Relaxed structures from a DFT study of these cases:
- a 2-atom Ni cluster on monolayer MoS2
- a single Ni adatom on monolayer MoS2
- a 3-atom Ni cluster on monolayer MoS2
- a 4-atom Ni cluster on monolayer MoS2
- a 5-atom Ni cluster on monolayer MoS2
- a 6-atom Ni cluster on monolayer MoS2

They can include metastable forms and reference structures, such as a clean host or a free molecule. Learned potentials proposed many of the starting structures, and made any amorphous part.

A slab (Mo16Ni4S32), relaxed in r2SCAN+rVV10:
52
Lattice="12.6896 0 0 6.3448 10.9895 0 0 0 21.6" pbc="T T F"
S 1.582 0.913 1.985
S 4.764 0.917 1.987
S 7.929 0.913 2.002
S 11.107 0.916 2.005
S 3.176 3.667 1.987
S 6.342 3.663 1.983
S 9.519 3.661 1.985
S 12.688 3.664 1.981
S 4.756 6.409 2.003
S 7.929 6.411 1.984
S 11.104 6.412 1.984
S 14.278 6.409 2.003
S 6.345 9.162 2.004
S 9.518 9.156 1.981
S 12.688 9.16 2.004
S 15.863 9.158 2.033
Mo 3.172 0.001 3.537
Mo 9.517 0.029 3.547
Mo 1.587 2.747 3.537
Mo 4.757 2.746 3.544
Mo 7.931 2.756 3.542
Mo 11.104 2.758 3.546
Mo 6.353 5.49 3.544
Mo 9.516 5.494 3.54
Mo 12.68 5.489 3.543
Mo 4.784 8.227 3.548
Mo 7.94 8.237 3.543
Mo 11.094 8.237 3.545
Mo 14.25 8.228 3.548
Mo 0.009 0.005 3.562
Mo 6.335 0.005 3.561
Mo 3.172 5.484 3.561
S 1.605 0.927 5.099
S 4.742 0.922 5.1
S 3.17 3.645 5.1
S 6.348 3.663 5.096
S 9.515 3.671 5.098
S 12.694 3.663 5.096
S 7.938 6.407 5.098
S 11.096 6.405 5.097
S 9.516 9.162 5.096
S 7.887 0.959 5.153
S 11.148 0.958 5.153
S 4.773 6.351 5.154
S 14.261 6.352 5.152
S 6.404 9.175 5.152
S 12.632 9.176 5.152
S 15.863 9.158 5.202
Ni 9.516 0.027 6.148
Ni 4.782 8.228 6.149
Ni 14.254 8.23 6.149
Ni 15.866 9.16 7.525

A slab (Mo16Ni4S32), relaxed in r2SCAN+rVV10:
52
Lattice="12.6896 0 0 6.3448 10.9895 0 0 0 21.6" pbc="T T F"
S 1.596 0.926 1.99
S 4.742 0.928 1.993
S 7.927 0.914 1.978
S 11.121 0.919 1.985
S 3.166 3.666 2.007
S 6.321 3.678 1.991
S 9.529 3.677 1.985
S 12.7 3.669 2.008
S 4.753 6.407 2.003
S 7.919 6.414 1.986
S 11.117 6.414 1.99
S 14.275 6.404 2.007
S 6.342 9.146 1.985
S 12.692 9.138 1.993
S 15.863 9.13 1.991
S 9.518 9.159 1.991
Mo 7.919 2.777 3.502
Mo 11.113 2.753 3.524
Mo 9.519 5.523 3.54
Mo 7.929 8.241 3.545
Mo 6.37 10.976 3.54
Mo 12.661 10.973 3.506
Mo 15.882 10.965 3.502
Mo 1.588 2.744 3.568
Mo 4.752 2.755 3.564
Mo 6.342 5.5 3.559
Mo 12.688 5.498 3.568
Mo 15.86 5.493 3.566
Mo 4.762 8.237 3.559
Mo 11.098 8.239 3.552
Mo 14.279 8.233 3.564
Mo 9.512 10.986 3.552
S 1.59 0.906 5.11
S 7.927 0.914 5.066
S 11.166 0.865 5.148
S 3.169 3.666 5.122
S 9.505 3.743 5.148
S 4.76 6.412 5.119
S 7.931 6.423 5.103
S 11.096 6.419 5.11
S 14.277 6.406 5.122
S 6.355 9.152 5.102
S 9.514 9.156 5.103
S 4.722 0.932 5.153
S 6.326 3.677 5.163
S 12.706 3.673 5.18
S 12.685 9.118 5.153
S 15.864 9.135 5.163
Ni 6.396 0.029 6.108
Ni 9.483 0.085 6.136
Ni 7.987 2.676 6.136
Ni 11.02 2.699 6.116

A slab (Mo16Ni4S32), relaxed in r2SCAN+rVV10:
52
Lattice="12.6896 0 0 6.3448 10.9895 0 0 0 21.6" pbc="T T F"
S 1.582 0.913 1.992
S 4.76 0.911 1.99
S 7.935 0.927 1.975
S 11.098 0.93 1.98
S 3.172 3.668 1.991
S 6.359 3.673 2.008
S 9.522 3.672 2.006
S 12.679 3.67 2
S 4.774 6.412 1.99
S 7.934 6.409 2.019
S 11.096 6.41 2.006
S 14.259 6.411 1.978
S 6.354 9.146 1.984
S 9.515 9.145 2.003
S 12.678 9.146 1.981
S 15.861 9.157 1.973
Mo 9.515 0 3.529
Mo 4.765 2.748 3.517
Mo 14.263 2.753 3.518
Mo 6.344 5.499 3.542
Mo 15.853 5.522 3.535
Mo 14.272 8.242 3.534
Mo 17.45 8.252 3.537
Mo 9.516 10.976 3.519
Mo 12.714 10.974 3.535
Mo 19.006 10.975 3.537
Mo 7.948 2.741 3.56
Mo 11.102 2.747 3.562
Mo 9.523 5.489 3.574
Mo 12.687 5.499 3.558
Mo 7.926 8.248 3.569
Mo 11.104 8.24 3.563
S 1.514 0.876 5.136
S 4.826 0.879 5.138
S 7.947 0.899 5.094
S 11.089 0.905 5.095
S 3.176 3.739 5.129
S 9.523 3.657 5.122
S 11.113 6.413 5.119
S 14.272 6.427 5.095
S 4.711 6.452 5.141
S 6.328 9.157 5.103
S 12.705 9.155 5.097
S 15.858 9.165 5.084
S 6.388 3.605 5.214
S 12.672 3.676 5.173
S 7.964 6.434 5.175
S 9.52 9.14 5.177
Ni 3.172 0.097 6.12
Ni 1.674 2.703 6.117
Ni 4.688 2.712 6.138
Ni 6.313 5.481 6.098

A slab (Mo16Ni4S32), relaxed in r2SCAN+rVV10:
52
Lattice="12.6896 0 0 6.3448 10.9895 0 0 0 21.6" pbc="T T F"
S 1.587 0.922 2.019
S 4.75 0.92 2.014
S 7.932 0.911 1.997
S 11.112 0.921 2.013
S 3.168 3.66 2.018
S 6.324 3.66 1.977
S 9.538 3.661 1.977
S 12.695 3.661 2.019
S 4.745 6.394 1.977
S 7.931 6.41 1.971
S 11.116 6.394 1.977
S 14.275 6.401 2.014
S 6.353 9.178 1.977
S 9.509 9.177 1.977
S 12.694 9.16 1.996
S 15.858 9.161 1.997
Mo 6.331 0.007 3.538
Mo 9.53 0.008 3.538
Mo 7.931 2.783 3.522
Mo 6.342 5.493 3.529
Mo 9.518 5.493 3.529
Mo 4.789 8.224 3.522
Mo 7.93 8.244 3.529
Mo 11.072 8.224 3.522
Mo 14.275 8.227 3.538
Mo 1.586 2.747 3.579
Mo 4.761 2.75 3.57
Mo 11.1 2.75 3.569
Mo 3.176 5.496 3.569
Mo 12.685 5.496 3.57
Mo 6.345 10.985 3.569
Mo 9.516 10.985 3.57
S 1.586 0.909 5.128
S 7.931 1.006 5.119
S 3.179 3.667 5.127
S 6.355 3.684 5.098
S 9.507 3.683 5.097
S 12.684 3.667 5.127
S 4.782 6.409 5.098
S 7.931 6.411 5.078
S 11.081 6.41 5.097
S 6.357 9.139 5.097
S 9.505 9.139 5.097
S 12.613 9.114 5.119
S 15.94 9.113 5.119
S 4.738 0.929 5.191
S 11.125 0.928 5.19
S 14.277 6.386 5.191
Ni 14.276 8.357 6.175
Ni 12.79 10.932 6.175
Ni 15.763 10.932 6.174
Ni 14.278 10.075 7.75

A slab (Mo16Ni4S32), relaxed in PBEsol:
52
Lattice="12.5632 0 0 6.2816 10.8801 0 0 0 21.3849" pbc="T T F"
S 1.579 0.917 1.95
S 7.841 6.348 1.944
S 11.007 6.349 1.95
S 6.277 9.056 1.944
S 9.425 9.068 1.95
S 4.698 0.919 1.955
S 7.848 0.905 1.951
S 11.011 0.911 1.953
S 3.134 3.629 1.968
S 6.258 3.639 1.953
S 9.435 3.64 1.953
S 12.57 3.631 1.971
S 4.705 6.343 1.963
S 14.132 6.34 1.968
S 12.568 9.049 1.956
S 15.703 9.04 1.953
Mo 1.571 2.717 3.532
Mo 4.704 2.728 3.53
Mo 11.002 2.726 3.498
Mo 7.839 2.752 3.476
Mo 6.278 5.445 3.522
Mo 12.561 5.442 3.532
Mo 15.702 5.439 3.529
Mo 9.424 5.471 3.505
Mo 4.713 8.155 3.522
Mo 7.85 8.159 3.505
Mo 10.988 8.157 3.514
Mo 14.137 8.15 3.53
Mo 6.309 10.866 3.505
Mo 9.418 10.878 3.514
Mo 12.534 10.863 3.48
Mo 15.725 10.853 3.475
S 7.85 0.905 5.025
S 1.576 0.897 5.077
S 4.666 0.926 5.119
S 11.065 0.853 5.108
S 3.135 3.631 5.09
S 6.255 3.645 5.13
S 12.586 3.64 5.147
S 9.411 3.716 5.108
S 4.714 6.348 5.085
S 14.134 6.34 5.09
S 7.849 6.361 5.068
S 10.988 6.356 5.077
S 12.558 9.018 5.119
S 15.707 9.034 5.13
S 6.293 9.057 5.068
S 9.418 9.064 5.067
Ni 6.326 0.026 6.084
Ni 9.394 0.078 6.112
Ni 7.906 2.656 6.112
Ni 10.91 2.673 6.094

A slab (Mo16Ni4S32), relaxed in rev-vdW-DF2:
52
Lattice="12.6803 0 0 6.3402 10.9815 0 0 0 21.5842" pbc="T T F"
S 1.595 0.925 1.972
S 4.742 0.925 1.98
S 7.921 0.913 1.978
S 11.11 0.919 1.978
S 3.164 3.663 1.989
S 6.319 3.673 1.978
S 9.522 3.671 1.977
S 12.688 3.665 1.995
S 4.749 6.403 1.985
S 7.914 6.409 1.967
S 11.109 6.409 1.971
S 14.264 6.399 1.989
S 6.337 9.14 1.967
S 12.683 9.135 1.98
S 15.851 9.126 1.978
S 9.511 9.152 1.972
Mo 7.912 2.777 3.511
Mo 11.106 2.752 3.532
Mo 9.512 5.521 3.535
Mo 7.924 8.235 3.539
Mo 11.089 8.232 3.546
Mo 6.367 10.968 3.536
Mo 9.504 10.978 3.547
Mo 12.651 10.964 3.515
Mo 15.871 10.954 3.511
Mo 1.587 2.742 3.563
Mo 4.748 2.753 3.56
Mo 6.337 5.497 3.554
Mo 12.679 5.494 3.563
Mo 15.848 5.489 3.56
Mo 4.759 8.23 3.554
Mo 14.268 8.226 3.56
S 1.589 0.905 5.118
S 7.924 0.914 5.08
S 3.166 3.665 5.13
S 4.757 6.407 5.125
S 7.925 6.419 5.11
S 11.089 6.414 5.118
S 14.267 6.4 5.13
S 6.351 9.144 5.11
S 9.506 9.149 5.11
S 4.709 0.934 5.161
S 11.165 0.863 5.156
S 6.311 3.681 5.171
S 9.5 3.748 5.156
S 12.707 3.676 5.187
S 12.674 9.102 5.161
S 15.853 9.116 5.171
Ni 6.385 0.026 6.148
Ni 9.482 0.075 6.179
Ni 7.976 2.684 6.178
Ni 11.017 2.701 6.158

A slab (Mo16Ni4S32), relaxed in PBEsol:
52
Lattice="12.5632 0 0 6.2816 10.8801 0 0 0 21.3849" pbc="T T F"
S 6.265 3.625 1.942
S 9.439 3.625 1.942
S 4.701 6.333 1.942
S 7.852 6.347 1.937
S 11.003 6.333 1.942
S 6.289 9.082 1.942
S 9.415 9.082 1.942
S 1.57 0.912 1.971
S 4.702 0.912 1.966
S 7.852 0.902 1.966
S 11.002 0.912 1.966
S 3.136 3.624 1.971
S 12.568 3.624 1.971
S 14.133 6.336 1.966
S 12.567 9.069 1.967
S 15.7 9.069 1.967
Mo 0.001 -0.001 3.528
Mo 3.139 -0.001 3.528
Mo 6.261 0.012 3.503
Mo 9.443 0.012 3.503
Mo 1.57 2.72 3.535
Mo 4.711 2.722 3.528
Mo 10.993 2.722 3.528
Mo 7.852 2.754 3.498
Mo 3.142 5.439 3.528
Mo 6.28 5.439 3.498
Mo 9.424 5.439 3.499
Mo 12.562 5.439 3.528
Mo 4.74 8.143 3.498
Mo 10.964 8.143 3.498
Mo 14.133 8.136 3.503
Mo 7.852 8.162 3.499
S 1.57 0.902 5.089
S 7.852 0.991 5.092
S 3.145 3.629 5.089
S 6.286 3.644 5.067
S 9.418 3.644 5.068
S 12.559 3.629 5.089
S 4.728 6.342 5.068
S 7.852 6.347 5.052
S 10.976 6.342 5.068
S 12.49 9.025 5.092
S 15.777 9.025 5.092
S 6.294 9.054 5.068
S 9.41 9.054 5.067
S 4.67 0.931 5.154
S 11.034 0.931 5.154
S 14.133 6.298 5.154
Ni 14.134 8.233 6.126
Ni 12.626 10.844 6.127
Ni 15.641 10.844 6.126
Ni 14.134 9.973 7.63

A slab (Mo16Ni4S32), relaxed in rev-vdW-DF2:
52
Lattice="12.6803 0 0 6.3402 10.9815 0 0 0 21.5842" pbc="T T F"
S 1.585 0.92 1.993
S 4.747 0.919 1.991
S 7.925 0.911 1.992
S 11.103 0.919 1.991
S 3.166 3.658 1.993
S 6.325 3.659 1.965
S 9.526 3.659 1.965
S 12.684 3.658 1.993
S 4.747 6.393 1.965
S 7.925 6.406 1.961
S 11.104 6.393 1.965
S 14.265 6.397 1.991
S 6.347 9.165 1.965
S 9.503 9.165 1.965
S 12.684 9.153 1.992
S 15.847 9.153 1.992
Mo 6.32 0.012 3.539
Mo 9.531 0.012 3.539
Mo 7.925 2.78 3.53
Mo 6.338 5.49 3.531
Mo 9.512 5.49 3.531
Mo 4.785 8.219 3.53
Mo 7.925 8.238 3.532
Mo 11.065 8.219 3.53
Mo 14.265 8.213 3.539
Mo 1.585 2.745 3.566
Mo 4.756 2.748 3.56
Mo 11.095 2.748 3.56
Mo 3.173 5.49 3.56
Mo 12.678 5.49 3.56
Mo 6.342 10.98 3.56
Mo 9.508 10.98 3.56
S 1.585 0.911 5.13
S 7.925 0.999 5.136
S 3.174 3.663 5.13
S 6.344 3.678 5.11
S 9.506 3.678 5.11
S 12.677 3.663 5.13
S 4.772 6.401 5.11
S 7.925 6.406 5.094
S 11.078 6.401 5.11
S 6.353 9.139 5.11
S 9.497 9.139 5.11
S 12.608 9.11 5.136
S 15.923 9.11 5.136
S 4.712 0.94 5.194
S 11.138 0.94 5.194
S 14.265 6.356 5.194
Ni 14.265 8.31 6.195
Ni 12.744 10.944 6.196
Ni 15.786 10.944 6.196
Ni 14.265 10.066 7.724

A slab (Mo16Ni5S32), relaxed in r2SCAN+rVV10:
53
Lattice="12.6896 0 0 6.3448 10.9895 0 0 0 21.6" pbc="T T F"
S 1.568 0.905 1.986
S 4.772 0.914 1.98
S 7.941 0.9 2.002
S 11.105 0.901 2.023
S 9.513 3.633 1.984
S 12.69 3.642 1.982
S 3.178 3.676 1.979
S 6.344 3.663 1.977
S 4.75 6.428 2.002
S 7.903 6.422 1.984
S 11.105 6.412 1.964
S 14.302 6.432 1.988
S 6.332 9.166 2.023
S 9.499 9.169 1.983
S 12.721 9.17 1.988
S 15.873 9.164 2.022
Mo 3.172 0.025 3.537
Mo 1.608 2.734 3.536
Mo 4.759 2.748 3.532
Mo 7.913 2.731 3.548
Mo 11.102 2.737 3.531
Mo 6.321 5.487 3.548
Mo 9.491 5.48 3.49
Mo 12.722 5.489 3.492
Mo 7.921 8.246 3.532
Mo 11.115 8.273 3.492
Mo 0.005 0.003 3.585
Mo 6.347 0.002 3.557
Mo 3.175 5.496 3.557
Mo 14.283 8.246 3.571
Mo 17.446 8.241 3.585
Mo 15.86 10.988 3.584
S 11.104 6.411 5.031
S 1.604 0.926 5.108
S 4.759 0.929 5.094
S 7.919 0.918 5.12
S 12.765 3.637 5.144
S 3.184 3.657 5.094
S 6.326 3.652 5.094
S 4.754 6.398 5.121
S 9.533 9.236 5.144
S 15.861 9.158 5.137
S 11.103 0.903 5.193
S 9.448 3.65 5.162
S 7.886 6.358 5.162
S 14.29 6.419 5.16
S 6.334 9.164 5.193
S 12.704 9.166 5.16
Ni 11.111 2.852 6.13
Ni 12.584 5.484 6.132
Ni 8.025 8.197 6.13
Ni 11.042 8.156 6.132
Ni 9.592 5.537 6.155

A slab (Mo16Ni5S32), relaxed in r2SCAN+rVV10:
53
Lattice="12.6896 0 0 6.3448 10.9895 0 0 0 21.6" pbc="T T F"
S 1.603 0.924 1.995
S 4.765 0.918 2.001
S 7.93 0.915 2.006
S 11.085 0.924 1.998
S 6.345 3.639 1.997
S 9.515 3.643 1.998
S 3.174 3.652 1.989
S 12.688 3.663 1.998
S 4.74 6.4 1.978
S 7.938 6.395 1.974
S 11.119 6.421 1.995
S 14.266 6.417 1.989
S 6.335 9.172 1.974
S 9.553 9.179 1.983
S 12.695 9.163 2.001
S 15.841 9.171 1.997
Mo 12.688 0.03 3.511
Mo 6.326 5.474 3.507
Mo 9.543 5.478 3.511
Mo 15.839 5.481 3.541
Mo 17.421 8.237 3.507
Mo 7.96 8.259 3.488
Mo 3.184 0.004 3.562
Mo 6.346 0 3.561
Mo 9.509 0 3.57
Mo 4.754 2.744 3.563
Mo 7.927 2.74 3.569
Mo 11.111 2.752 3.56
Mo 14.275 2.754 3.553
Mo 12.695 5.491 3.555
Mo 14.271 8.24 3.562
Mo 11.112 8.25 3.561
S 4.766 0.918 5.118
S 7.921 0.91 5.12
S 3.166 3.663 5.107
S 12.693 3.664 5.113
S 7.94 6.416 5.085
S 14.273 6.405 5.107
S 6.354 9.163 5.085
S 9.534 9.167 5.15
S 12.695 9.162 5.118
S 1.623 0.941 5.152
S 11.075 0.936 5.157
S 6.341 3.646 5.165
S 9.521 3.628 5.157
S 4.692 6.372 5.151
S 11.144 6.43 5.152
S 15.845 9.163 5.165
Ni 9.482 5.524 6.117
Ni 6.37 5.586 6.141
Ni 4.851 8.218 6.141
Ni 6.352 10.944 6.116
Ni 7.856 8.199 6.156

A slab (Mo16Ni5S32), relaxed in r2SCAN+rVV10:
53
Lattice="12.6896 0 0 6.3448 10.9895 0 0 0 21.6" pbc="T T F"
S 1.569 0.919 1.982
S 4.769 0.919 1.971
S 7.94 0.911 1.989
S 11.108 0.912 2.003
S 9.522 3.646 1.998
S 3.168 3.666 1.98
S 6.348 3.652 1.972
S 12.681 3.655 2.001
S 4.748 6.425 1.982
S 7.927 6.412 1.993
S 11.107 6.409 2.02
S 14.28 6.423 2.001
S 6.34 9.161 2.008
S 9.513 9.161 1.992
S 12.709 9.161 1.997
S 15.867 9.155 2.003
Mo 3.172 0.029 3.528
Mo 6.347 0.008 3.543
Mo 1.59 2.746 3.543
Mo 4.758 2.746 3.531
Mo 7.924 2.74 3.546
Mo 3.177 5.491 3.543
Mo 6.319 5.48 3.529
Mo 9.496 5.468 3.533
Mo 12.717 5.479 3.538
Mo 7.922 8.246 3.53
Mo 11.116 8.273 3.531
Mo 0.002 0.001 3.564
Mo 11.1 2.736 3.568
Mo 4.758 8.239 3.564
Mo 14.285 8.249 3.569
Mo 15.864 10.987 3.556
S 1.598 0.925 5.099
S 4.76 0.93 5.089
S 7.928 0.916 5.103
S 11.102 0.904 5.116
S 3.178 3.66 5.093
S 6.331 3.655 5.089
S 4.756 6.398 5.1
S 7.852 6.36 5.147
S 15.872 9.166 5.118
S 9.52 9.254 5.146
S 9.502 3.619 5.156
S 12.703 3.615 5.152
S 11.103 6.412 5.158
S 14.324 6.423 5.152
S 6.327 9.169 5.176
S 12.721 9.194 5.155
Ni 8.013 8.196 6.125
Ni 9.492 5.523 6.166
Ni 12.677 5.501 6.156
Ni 11.063 8.254 6.165
Ni 11.088 6.426 7.565

A slab (Mo16Ni5S32), relaxed in r2SCAN+rVV10:
53
Lattice="12.6896 0 0 6.3448 10.9895 0 0 0 21.6" pbc="T T F"
S 1.583 0.918 1.975
S 4.76 0.918 1.975
S 7.934 0.911 1.973
S 11.102 0.921 1.982
S 3.173 3.665 1.986
S 6.342 3.664 1.992
S 9.521 3.661 2
S 12.687 3.665 2.002
S 4.759 6.411 1.995
S 7.929 6.41 2.006
S 11.109 6.409 2.031
S 14.277 6.41 2.005
S 6.339 9.16 1.98
S 9.523 9.157 1.989
S 12.693 9.153 2
S 15.861 9.151 1.984
Mo 3.175 0.01 3.531
Mo 6.344 0.01 3.536
Mo 12.687 0.002 3.536
Mo 1.593 2.742 3.541
Mo 4.748 2.741 3.545
Mo 7.93 2.735 3.539
Mo 3.176 5.483 3.55
Mo 6.334 5.49 3.526
Mo 9.503 5.478 3.546
Mo 12.712 5.48 3.55
Mo 17.449 8.25 3.547
Mo 7.921 8.266 3.548
Mo 11.102 8.267 3.544
Mo 15.862 10.986 3.535
Mo 11.104 2.737 3.559
Mo 14.284 8.245 3.56
S 1.588 0.914 5.088
S 4.755 0.911 5.092
S 7.935 0.907 5.09
S 11.103 0.899 5.096
S 6.342 3.603 5.14
S 9.501 3.607 5.141
S 3.173 3.656 5.102
S 6.335 9.175 5.097
S 9.475 9.211 5.142
S 12.732 9.201 5.146
S 15.873 9.173 5.1
S 12.705 3.599 5.152
S 4.723 6.433 5.157
S 11.1 6.403 5.226
S 14.329 6.427 5.153
S 7.917 6.483 5.167
Ni 6.366 5.476 6.097
Ni 11.099 8.281 6.143
Ni 9.458 5.473 6.169
Ni 12.723 5.469 6.154
Ni 11.102 6.411 7.506

A slab (Mo16Ni5S32), relaxed in r2SCAN+rVV10:
53
Lattice="12.6896 0 0 6.3448 10.9895 0 0 0 21.6" pbc="T T F"
S 1.566 0.925 1.981
S 4.759 0.913 1.962
S 7.951 0.925 1.981
S 11.103 0.937 1.987
S 3.147 3.682 1.982
S 6.37 3.682 1.982
S 9.532 3.671 2.023
S 12.674 3.671 2.023
S 4.758 6.412 1.975
S 7.95 6.41 2.002
S 11.103 6.399 2.023
S 14.256 6.41 2.002
S 6.351 9.147 1.979
S 9.522 9.124 1.989
S 12.685 9.124 1.989
S 15.856 9.147 1.978
Mo 4.758 2.778 3.487
Mo 7.94 2.753 3.53
Mo 14.267 2.753 3.53
Mo 6.35 5.518 3.546
Mo 15.857 5.518 3.546
Mo 4.759 8.239 3.533
Mo 9.495 10.964 3.491
Mo 12.711 10.964 3.491
Mo 15.884 10.977 3.537
Mo 19.012 10.977 3.537
Mo 11.103 2.741 3.587
Mo 9.517 5.497 3.585
Mo 12.69 5.497 3.585
Mo 7.93 8.239 3.558
Mo 11.103 8.235 3.572
Mo 14.277 8.24 3.558
S 4.759 0.917 5.029
S 1.527 0.865 5.145
S 7.99 0.865 5.145
S 11.103 0.894 5.111
S 4.759 6.431 5.095
S 7.921 6.42 5.121
S 11.104 6.412 5.138
S 14.285 6.42 5.121
S 6.332 9.151 5.095
S 15.874 9.151 5.095
S 3.196 3.729 5.161
S 6.322 3.729 5.161
S 9.529 3.669 5.195
S 12.678 3.67 5.195
S 9.515 9.141 5.162
S 12.692 9.141 5.162
Ni 3.22 0.096 6.129
Ni 6.297 0.096 6.129
Ni 1.673 2.692 6.126
Ni 7.844 2.692 6.126
Ni 4.758 2.662 6.15

A slab (Mo16Ni5S32), relaxed in r2SCAN+rVV10:
53
Lattice="12.6896 0 0 6.3448 10.9895 0 0 0 21.6" pbc="T T F"
S 1.581 0.936 1.969
S 4.761 0.918 1.991
S 7.924 0.916 1.989
S 11.108 0.933 1.966
S 3.164 3.669 2.008
S 6.344 3.658 1.991
S 9.529 3.671 2.018
S 12.694 3.673 2.018
S 4.736 6.409 1.969
S 7.951 6.407 1.981
S 11.109 6.41 2.031
S 14.267 6.41 2.019
S 9.532 9.143 1.974
S 12.688 9.147 2.013
S 15.846 9.141 1.973
S 6.343 9.156 1.959
Mo 12.688 0.001 3.517
Mo 7.938 2.749 3.536
Mo 4.745 2.754 3.536
Mo 6.335 5.526 3.519
Mo 9.514 5.498 3.548
Mo 17.446 8.242 3.523
Mo 7.933 8.252 3.525
Mo 9.485 10.973 3.52
Mo 12.688 10.976 3.537
Mo 15.89 10.973 3.518
Mo 1.589 2.743 3.567
Mo 11.117 2.738 3.568
Mo 3.175 5.499 3.565
Mo 12.696 5.49 3.587
Mo 14.278 8.245 3.571
Mo 11.097 8.254 3.575
S 1.569 0.896 5.093
S 4.68 0.873 5.112
S 8.004 0.873 5.117
S 11.122 0.887 5.091
S 6.347 3.748 5.11
S 12.696 3.65 5.13
S 4.761 6.433 5.094
S 14.29 6.414 5.13
S 7.876 6.459 5.137
S 6.342 9.165 5.071
S 9.49 9.161 5.101
S 15.886 9.158 5.095
S 9.558 3.604 5.233
S 3.156 3.674 5.188
S 11.132 6.436 5.185
S 12.691 9.144 5.193
Ni 9.475 5.488 6.105
Ni 6.34 0.135 6.183
Ni 4.876 2.681 6.179
Ni 7.839 2.698 6.196
Ni 6.349 1.841 7.777

A slab (Mo16Ni5S32), relaxed in r2SCAN+rVV10:
53
Lattice="12.6896 0 0 6.3448 10.9895 0 0 0 21.6" pbc="T T F"
S 1.587 0.916 1.996
S 4.772 0.916 1.999
S 7.934 0.914 1.999
S 11.1 0.918 2.003
S 3.181 3.665 1.966
S 6.354 3.658 1.984
S 9.52 3.662 1.999
S 12.674 3.666 1.977
S 4.762 6.402 1.966
S 7.938 6.399 1.999
S 11.096 6.408 2.003
S 14.27 6.413 1.974
S 6.345 9.157 1.996
S 9.52 9.156 2.033
S 12.688 9.166 2.003
S 15.852 9.17 1.977
Mo 3.186 0.028 3.541
Mo 12.681 0.005 3.53
Mo 4.761 2.757 3.541
Mo 14.276 2.778 3.527
Mo 3.173 5.494 3.526
Mo 6.337 5.488 3.541
Mo 12.696 5.492 3.54
Mo 7.913 8.217 3.541
Mo 11.129 8.228 3.547
Mo 14.281 8.238 3.539
Mo 17.422 8.227 3.528
Mo 6.354 0.007 3.567
Mo 7.934 2.746 3.553
Mo 11.106 2.75 3.559
Mo 9.515 5.484 3.567
Mo 15.861 10.986 3.559
S 7.941 0.923 5.115
S 1.584 1.015 5.149
S 3.174 3.68 5.086
S 6.342 3.665 5.1
S 9.516 3.651 5.115
S 12.698 3.672 5.097
S 4.745 6.401 5.086
S 14.284 6.406 5.089
S 6.258 9.11 5.149
S 15.858 9.146 5.097
S 11.081 0.929 5.173
S 4.796 0.959 5.157
S 7.912 6.356 5.158
S 11.12 6.353 5.154
S 9.517 9.158 5.201
S 12.748 9.173 5.154
Ni 6.419 10.947 6.122
Ni 3.139 0.045 6.165
Ni 7.875 8.249 6.165
Ni 11.124 8.231 6.152
Ni 9.502 9.167 7.509

A slab (Mo16Ni5S32), relaxed in PBEsol:
53
Lattice="12.5632 0 0 6.2816 10.8801 0 0 0 21.3849" pbc="T T F"
S 1.549 0.917 1.948
S 4.711 0.905 1.935
S 7.873 0.917 1.947
S 10.993 0.93 1.947
S 3.114 3.646 1.948
S 6.309 3.646 1.948
S 4.711 6.346 1.935
S 6.289 9.057 1.937
S 15.697 9.056 1.937
S 9.438 3.633 1.986
S 12.548 3.633 1.985
S 7.872 6.344 1.961
S 10.992 6.336 1.985
S 14.114 6.344 1.961
S 9.431 9.032 1.95
S 12.555 9.033 1.95
Mo 7.862 2.727 3.502
Mo 14.124 2.727 3.502
Mo 4.711 2.754 3.461
Mo 9.421 5.441 3.549
Mo 12.564 5.441 3.548
Mo 6.287 5.465 3.511
Mo 15.699 5.465 3.512
Mo 4.711 8.158 3.494
Mo 7.852 8.157 3.518
Mo 10.993 8.152 3.539
Mo 14.133 8.157 3.518
Mo 9.399 10.852 3.463
Mo 12.587 10.852 3.463
Mo 15.728 10.867 3.501
Mo 18.821 10.867 3.501
Mo 10.993 2.714 3.553
S 4.711 0.908 4.987
S 1.503 0.851 5.105
S 7.92 0.85 5.105
S 10.992 0.885 5.078
S 3.163 3.702 5.123
S 6.259 3.702 5.123
S 10.993 6.346 5.105
S 4.711 6.37 5.062
S 7.843 6.358 5.088
S 14.142 6.358 5.087
S 9.418 9.042 5.129
S 12.567 9.042 5.129
S 6.27 9.056 5.06
S 15.715 9.057 5.06
S 9.438 3.637 5.161
S 12.547 3.637 5.161
Ni 3.184 0.091 6.101
Ni 6.239 0.091 6.101
Ni 4.711 2.64 6.124
Ni 1.656 2.664 6.099
Ni 7.766 2.664 6.099

A slab (Mo16Ni5S32), relaxed in rev-vdW-DF2:
53
Lattice="12.6803 0 0 6.3402 10.9815 0 0 0 21.5842" pbc="T T F"
S 1.566 0.924 1.974
S 4.755 0.914 1.963
S 7.944 0.924 1.974
S 11.095 0.934 1.968
S 3.146 3.677 1.973
S 6.364 3.677 1.973
S 9.523 3.669 2.006
S 12.668 3.669 2.006
S 4.755 6.407 1.958
S 7.945 6.405 1.983
S 11.095 6.392 2.002
S 14.245 6.405 1.983
S 6.348 9.142 1.962
S 9.513 9.12 1.974
S 12.677 9.12 1.974
S 15.843 9.142 1.962
Mo 4.755 2.778 3.499
Mo 7.936 2.752 3.535
Mo 14.255 2.753 3.535
Mo 6.345 5.516 3.543
Mo 15.845 5.516 3.542
Mo 4.755 8.234 3.527
Mo 9.488 10.953 3.5
Mo 12.702 10.953 3.501
Mo 15.875 10.969 3.535
Mo 18.996 10.969 3.535
Mo 11.095 2.739 3.578
Mo 9.509 5.494 3.579
Mo 12.681 5.494 3.58
Mo 7.924 8.232 3.553
Mo 11.095 8.227 3.563
Mo 14.266 8.232 3.553
S 4.755 0.916 5.047
S 11.095 0.897 5.119
S 4.755 6.429 5.103
S 7.915 6.415 5.129
S 11.095 6.41 5.143
S 14.275 6.415 5.129
S 6.327 9.143 5.103
S 15.864 9.142 5.103
S 1.52 0.861 5.151
S 7.99 0.861 5.152
S 3.189 3.734 5.167
S 6.321 3.734 5.167
S 9.532 3.672 5.197
S 12.659 3.671 5.197
S 9.51 9.121 5.167
S 12.681 9.121 5.167
Ni 3.21 0.083 6.172
Ni 6.3 0.083 6.172
Ni 1.664 2.694 6.166
Ni 4.755 2.673 6.196
Ni 7.847 2.694 6.166
